Relaxed structures: Im-3m Ta(111) on R-3c AlF3(0001)

2 cells of Ta(111) on 2 of AlF3(0001), with [10-1] along [11-20]; the film is strained by +2.9% and +2.9% in the plane and −2.7% along its normal. The learned potential PET-MAD placed the film on the substrate, for up to three pairs of terminations. DFT then relaxed up to 6 Å on each side of the interface, with the rest of the substrate held and the rest of the film rigid, and the same atoms of each slab alone.

The interface (Al18F54Ta26), relaxed in r2SCAN+rVV10:
98
Lattice="-2.3976 4.1527 0 -7.1927 -4.1527 0 0 0 44.8" pbc="T T F"
F -7.158 1.402 6.795
F -2.073 2.295 7.004
F -3.46 0.077 7.393
Al -2.571 1.254 8.18
Al -4.777 -2.737 8.406
F -6.3 -2.504 9.208
F -6.731 -0.065 9.197
F -1.841 0.026 9.321
F -3.912 1.683 9.291
F -3.857 -1.637 9.354
F -1.513 2.45 9.38
Al -7.271 -1.414 10.334
Al -2.357 -1.341 10.359
F -5.776 -1.108 11.345
F -7.67 -2.777 11.413
F -3.347 -0.256 11.398
F -8.133 -0.234 11.38
F -5.297 1.395 11.376
F -3.332 3.034 11.412
Al -9.582 -0.001 12.446
Al -4.805 0.003 12.423
F -6.236 -3.041 13.477
F -4.311 -1.384 13.477
F -6.236 0.273 13.477
F -1.441 0.272 13.477
F -3.839 1.112 13.477
F -1.913 2.768 13.477
Al -4.795 -2.768 14.517
Al -2.398 1.384 14.517
F -5.752 -1.657 15.557
F -7.677 0 15.557
F -2.882 0 15.557
F -5.752 1.657 15.557
F -0.957 1.657 15.557
F -3.354 2.496 15.557
Al -7.193 -1.384 16.597
Al -2.398 -1.384 16.597
F -6.708 -2.768 17.637
F -8.634 -1.112 17.637
F -3.839 -1.112 17.637
F -6.236 -0.272 17.637
F -1.441 -0.272 17.637
F -4.311 1.384 17.637
Al -4.795 0 18.677
Al 0 0 18.677
F -5.28 -1.384 19.717
F -8.149 0.272 19.717
F -3.354 0.272 19.717
F -5.752 1.112 19.717
F -0.956 1.112 19.717
F -2.882 2.768 19.717
Al -4.813 -2.763 20.768
Al -2.381 1.377 20.752
F -3.8 -1.668 21.739
F -1.827 -0.018 21.749
F -6.259 -2.466 21.835
F -6.777 0.017 21.84
F -3.801 1.637 21.805
F -1.468 2.487 21.858
Al -4.753 2.771 22.792
Al -7.24 -1.365 22.905
F -3.379 -0.245 23.655
F -5.28 1.41 23.827
F -5.795 -1.054 23.884
F -7.691 -2.72 24.031
F -8.185 -0.268 24.032
F -3.41 3.119 23.974
Al -4.696 0.027 24.798
Al -0.046 0.029 25.109
F -3.482 1.067 25.624
F -4.267 -1.415 25.739
F -5.874 0.391 26.087
Ta -4.875 -2.646 27.384
Ta -2.466 1.52 27.369
Ta -7.247 -4.021 27.97
Ta -4.877 0.13 28.3
Ta -7.294 -1.292 28.91
Ta -2.42 -1.224 28.983
Ta -4.854 -2.639 29.962
Ta -2.454 1.518 29.967
Ta -7.245 -4.022 30.885
Ta -4.857 0.135 30.945
Ta -7.255 -1.254 31.791
Ta -2.432 -1.236 31.824
Ta -4.839 -2.628 32.671
Ta -2.441 1.525 32.671
Ta -7.235 -4.011 33.622
Ta -4.838 0.142 33.622
Ta -7.234 -1.243 34.54
Ta -2.439 -1.243 34.54
Ta -4.838 -2.628 35.42
Ta -2.441 1.525 35.42
Ta -7.234 -4.014 36.528
Ta -4.837 0.139 36.528
Ta -7.23 -1.243 37.224
Ta -2.435 -1.243 37.224
Ta -4.835 -2.627 37.948
Ta -2.438 1.526 37.948

The strained slab of Im-3m Ta(111) alone (Ta26), relaxed in r2SCAN+rVV10:
26
Lattice="-2.3976 4.1527 0 -7.1927 -4.1527 0 0 0 24" pbc="T T F"
Ta -4.863 -2.665 6.816
Ta -2.465 1.488 6.816
Ta -4.865 0.102 7.525
Ta -0.07 0.102 7.525
Ta -7.259 -1.28 8.235
Ta -2.464 -1.28 8.235
Ta -4.873 -2.671 9.316
Ta -2.475 1.482 9.316
Ta -4.871 0.099 10.231
Ta -0.075 0.099 10.231
Ta -7.261 -1.281 11.108
Ta -2.466 -1.281 11.108
Ta -4.863 -2.665 11.992
Ta -2.465 1.488 11.992
Ta -4.862 0.105 12.943
Ta -0.067 0.105 12.943
Ta -7.258 -1.28 13.862
Ta -2.463 -1.28 13.862
Ta -4.862 -2.665 14.741
Ta -2.465 1.488 14.741
Ta -4.861 0.102 15.849
Ta -0.065 0.102 15.849
Ta -7.254 -1.28 16.545
Ta -2.459 -1.28 16.545
Ta -4.859 -2.664 17.269
Ta -2.461 1.489 17.269

The interface (Al18F54Ta26), relaxed in r2SCAN+rVV10:
98
Lattice="-2.3976 4.1527 0 -7.1927 -4.1527 0 0 0 46.08" pbc="T T F"
F -2.371 1.571 7.023
Al -2.343 1.439 8.648
F -6.399 -2.195 9.3
F -8.692 -1.428 9.449
F -3.754 -1.42 9.371
F -1.697 0.048 9.408
F -3.857 1.643 9.416
Al -2.476 -1.363 10.446
Al -7.207 -1.459 10.55
F -5.763 -1.04 11.483
F -8.123 -0.228 11.48
F -5.307 1.412 11.521
F -3.36 3.021 11.495
F -7.749 -2.789 11.557
F -3.304 -0.188 11.561
Al -4.786 0.036 12.553
Al -2.408 4.12 12.561
F -6.241 -3.057 13.589
F -4.329 -1.379 13.586
F -1.441 0.239 13.624
F -6.237 0.275 13.605
F -3.849 1.143 13.621
F -1.882 2.746 13.579
Al -4.795 -2.768 14.648
Al -2.398 1.384 14.648
F -5.752 -1.657 15.688
F -7.677 0 15.688
F -2.882 0 15.688
F -5.752 1.657 15.688
F -0.957 1.657 15.688
F -3.354 2.496 15.688
Al -7.193 -1.384 16.728
Al -2.398 -1.384 16.728
F -6.708 -2.768 17.768
F -8.634 -1.112 17.768
F -3.839 -1.112 17.768
F -6.236 -0.272 17.768
F -1.441 -0.272 17.768
F -4.311 1.384 17.768
Al -4.795 0 18.808
Al 0 0 18.808
F -5.28 -1.384 19.848
F -8.149 0.272 19.848
F -3.354 0.272 19.848
F -5.752 1.112 19.848
F -0.956 1.112 19.848
F -2.882 2.768 19.848
Al -4.795 -2.768 20.888
Al -2.398 1.384 20.888
F -6.238 -2.494 21.924
F -3.834 -1.65 21.92
F -6.7 0 21.933
F -1.917 -0.002 21.922
F -3.85 1.633 21.936
F -1.448 2.494 21.943
Al -7.189 -1.387 22.986
Al -4.788 2.77 22.958
F -7.639 -2.764 24.032
F -5.7 -1.13 23.991
F -3.364 -0.32 24.033
F -8.104 -0.249 24.028
F -5.355 1.403 24.026
F -3.355 3.057 23.968
Al -4.804 0.051 24.985
Al -9.571 -0.008 25.071
F -3.764 1.008 26.023
F -1.952 2.656 25.968
F -1.435 0.206 26.128
F -6.331 -3.23 26.307
F -5.809 -0.299 26.319
F -3.268 -1.843 27.121
Al -2.451 1.471 27.262
Ta -7.207 -3.769 28.294
Ta -5.441 0.535 28.37
Ta -2.841 -1.006 29.084
Ta -7.581 -1.187 29.285
Ta -2.852 1.665 29.888
Ta -5.177 -2.532 30.003
Ta -0.417 0.233 30.942
Ta -5.178 0.289 30.964
Ta -7.594 -1.122 31.934
Ta -2.805 -1.112 31.887
Ta -5.171 -2.476 32.82
Ta -2.791 1.68 32.802
Ta -5.17 0.325 33.679
Ta -0.375 0.325 33.679
Ta -7.566 -1.058 34.63
Ta -2.771 -1.058 34.63
Ta -5.168 -2.443 35.548
Ta -2.77 1.71 35.548
Ta -5.169 0.325 36.428
Ta -0.374 0.325 36.428
Ta -7.565 -1.061 37.535
Ta -2.77 -1.061 37.535
Ta -5.164 -2.443 38.232
Ta -2.766 1.71 38.232
Ta -5.166 0.326 38.956
Ta -0.371 0.326 38.956
